Relaxed structures: TiN(001) on Al-ended Ti3AlC2(0001) (312 MAX structure)

The metal film is strained to fit the substrate, and the learned potential PET-MAD placed it. DFT then relaxed the substrate's upper half and the film's two nearest planes, with the rest of the film rigid.

The substrate's slab alone (24 Al, 48 C and 72 Ti atoms), relaxed in r2SCAN+rVV10:
144
Lattice="-4.5959 -7.9603 0 10.7237 -2.6534 0 0 0 36.1084" pbc="T T F"
Ti 0 -8.845 5.5
Ti 3.064 -8.845 5.5
Ti 6.128 -8.845 5.5
Ti -1.532 -6.191 5.5
Ti 1.532 -6.191 5.5
Ti 4.596 -6.191 5.5
Ti 7.66 -6.191 5.5
Ti 0 -3.538 5.5
Ti 3.064 -3.538 5.5
Ti 6.128 -3.538 5.5
Ti 9.192 -3.538 5.5
Ti 1.532 -0.884 5.5
C 4.596 -9.729 6.523
C -3.064 -7.076 6.523
C 0 -7.076 6.523
C 3.064 -7.076 6.523
C 6.128 -7.076 6.523
C -1.532 -4.422 6.523
C 1.532 -4.422 6.523
C 4.596 -4.422 6.523
C 7.66 -4.423 6.523
C 0 -1.769 6.523
C 3.064 -1.769 6.523
C 6.128 -1.769 6.523
Ti -1.532 -7.961 7.852
Ti 1.532 -7.961 7.852
Ti 4.596 -7.961 7.852
Ti -3.064 -5.307 7.852
Ti 0 -5.307 7.852
Ti 3.064 -5.307 7.852
Ti 6.128 -5.307 7.852
Ti -1.532 -2.654 7.852
Ti 1.532 -2.654 7.852
Ti 4.596 -2.654 7.852
Ti 7.66 -2.654 7.852
Ti 0 0 7.852
C 0 -8.845 9.13
C 3.064 -8.845 9.13
C 6.128 -8.845 9.13
C -1.532 -6.192 9.13
C 1.532 -6.192 9.13
C 4.596 -6.192 9.13
C 7.66 -6.192 9.13
C 0 -3.538 9.13
C 3.064 -3.538 9.13
C 6.128 -3.538 9.13
C 9.192 -3.538 9.13
C 1.532 -0.885 9.13
Ti 4.596 -9.73 10.205
Ti -3.064 -7.076 10.205
Ti 0 -7.076 10.205
Ti 3.064 -7.076 10.205
Ti 6.128 -7.076 10.205
Ti -1.532 -4.423 10.205
Ti 1.532 -4.423 10.205
Ti 4.596 -4.423 10.205
Ti 7.66 -4.423 10.205
Ti 0 -1.769 10.205
Ti 3.064 -1.769 10.205
Ti 6.128 -1.769 10.205
Al -1.532 -7.96 12.492
Al 1.532 -7.96 12.492
Al 4.596 -7.96 12.492
Al -3.064 -5.307 12.492
Al 0 -5.307 12.492
Al 3.064 -5.307 12.492
Al 6.128 -5.307 12.492
Al -1.532 -2.653 12.492
Al 1.532 -2.653 12.492
Al 4.596 -2.653 12.492
Al 7.66 -2.653 12.492
Al 0 0 12.492
Ti 4.596 -9.729 14.775
Ti -3.064 -7.076 14.775
Ti 0 -7.076 14.775
Ti 3.064 -7.076 14.775
Ti 6.128 -7.076 14.775
Ti -1.532 -4.423 14.775
Ti 1.532 -4.423 14.775
Ti 4.596 -4.422 14.775
Ti 7.66 -4.422 14.775
Ti 0 -1.769 14.775
Ti 3.064 -1.769 14.775
Ti 6.128 -1.769 14.775
C 0 -8.845 15.848
C 3.064 -8.845 15.848
C 6.128 -8.845 15.848
C -1.532 -6.191 15.848
C 1.532 -6.191 15.848
C 4.596 -6.191 15.848
C 7.66 -6.191 15.848
C 0 -3.538 15.848
C 3.064 -3.538 15.848
C 6.128 -3.538 15.848
C 9.192 -3.538 15.848
C 1.532 -0.884 15.848
Ti -1.532 -7.96 17.145
Ti 1.532 -7.96 17.145
Ti 4.596 -7.96 17.145
Ti -3.064 -5.307 17.145
Ti 0 -5.307 17.145
Ti 3.064 -5.307 17.145
Ti 6.128 -5.307 17.145
Ti -1.532 -2.653 17.145
Ti 1.532 -2.653 17.145
Ti 4.596 -2.653 17.145
Ti 7.66 -2.653 17.145
Ti 0 0 17.145
C 4.596 -9.729 18.424
C -3.064 -7.076 18.424
C 0 -7.076 18.424
C 3.064 -7.076 18.424
C 6.128 -7.076 18.424
C -1.532 -4.422 18.424
C 1.532 -4.422 18.424
C 4.596 -4.423 18.424
C 7.66 -4.423 18.424
C 0 -1.769 18.424
C 3.064 -1.769 18.424
C 6.128 -1.769 18.424
Ti 0 -8.845 19.513
Ti 3.064 -8.845 19.513
Ti 6.128 -8.845 19.513
Ti -1.532 -6.191 19.513
Ti 1.532 -6.191 19.513
Ti 4.596 -6.191 19.513
Ti 7.66 -6.191 19.513
Ti 0 -3.538 19.513
Ti 3.064 -3.538 19.513
Ti 6.128 -3.538 19.513
Ti 9.192 -3.538 19.513
Ti 1.532 -0.884 19.513
Al -1.532 -7.96 21.748
Al 1.532 -7.96 21.748
Al 4.596 -7.96 21.748
Al -3.064 -5.307 21.748
Al 0 -5.307 21.748
Al 3.064 -5.307 21.748
Al 6.128 -5.307 21.748
Al -1.532 -2.653 21.748
Al 1.532 -2.653 21.748
Al 4.596 -2.653 21.748
Al 7.66 -2.653 21.748
Al 0 0 21.748

The strained film alone (44 N and 44 Ti atoms), relaxed in r2SCAN+rVV10:
88
Lattice="-4.5959 -7.9603 0 10.7237 -2.6534 0 0 0 36.1084" pbc="T T F"
N 5.936 -10.541 23.979
N 3.847 -8.37 23.979
N -0.471 -8.128 23.979
N 6.075 -6.44 23.979
N 1.758 -6.199 23.979
N -2.56 -5.957 23.979
N 8.303 -4.51 23.979
N 3.986 -4.269 23.979
N -0.331 -4.028 23.979
N 6.214 -2.339 23.979
N 1.897 -2.098 23.979
Ti 6.006 -8.49 24.138
Ti 1.688 -8.249 24.138
Ti -2.629 -8.008 24.138
Ti 8.234 -6.561 24.138
Ti 3.917 -6.319 24.138
Ti -0.401 -6.078 24.138
Ti 6.145 -4.389 24.138
Ti 1.828 -4.148 24.138
Ti 8.373 -2.46 24.138
Ti 4.056 -2.219 24.138
Ti -0.261 -1.977 24.138
Ti 5.936 -10.54 26.146
N 6.006 -8.49 26.136
Ti 3.847 -8.37 26.146
N 1.689 -8.249 26.136
Ti -0.47 -8.128 26.146
N -2.629 -8.008 26.136
N 8.234 -6.56 26.136
Ti 6.076 -6.44 26.146
N 3.917 -6.319 26.136
Ti 1.758 -6.199 26.146
N -0.401 -6.078 26.136
Ti -2.559 -5.957 26.146
Ti 8.304 -4.51 26.146
N 6.145 -4.389 26.136
Ti 3.986 -4.269 26.146
N 1.828 -4.148 26.136
Ti -0.331 -4.028 26.146
N 8.373 -2.46 26.136
Ti 6.215 -2.339 26.146
N 4.056 -2.218 26.136
Ti 1.897 -2.098 26.146
N -0.261 -1.977 26.136
N 5.935 -10.541 28.264
Ti 6.005 -8.49 28.264
N 3.846 -8.37 28.264
Ti 1.687 -8.249 28.264
N -0.471 -8.128 28.264
Ti -2.63 -8.008 28.264
Ti 8.233 -6.561 28.264
N 6.074 -6.44 28.264
Ti 3.916 -6.319 28.264
N 1.757 -6.199 28.264
Ti -0.402 -6.078 28.264
N -2.56 -5.957 28.264
N 8.303 -4.51 28.264
Ti 6.144 -4.389 28.264
N 3.985 -4.269 28.264
Ti 1.827 -4.148 28.264
N -0.332 -4.028 28.264
Ti 8.372 -2.46 28.264
N 6.214 -2.339 28.264
Ti 4.055 -2.218 28.264
N 1.896 -2.098 28.264
Ti -0.262 -1.977 28.264
Ti 5.935 -10.541 30.377
N 6.005 -8.49 30.377
Ti 3.846 -8.37 30.377
N 1.687 -8.249 30.377
Ti -0.471 -8.128 30.377
N -2.63 -8.008 30.377
N 8.233 -6.561 30.377
Ti 6.074 -6.44 30.377
N 3.916 -6.319 30.377
Ti 1.757 -6.199 30.377
N -0.402 -6.078 30.377
Ti -2.56 -5.957 30.377
Ti 8.303 -4.51 30.377
N 6.144 -4.389 30.377
Ti 3.985 -4.269 30.377
N 1.827 -4.148 30.377
Ti -0.332 -4.028 30.377
N 8.372 -2.46 30.377
Ti 6.214 -2.339 30.377
N 4.055 -2.218 30.377
Ti 1.896 -2.098 30.377
N -0.262 -1.977 30.377
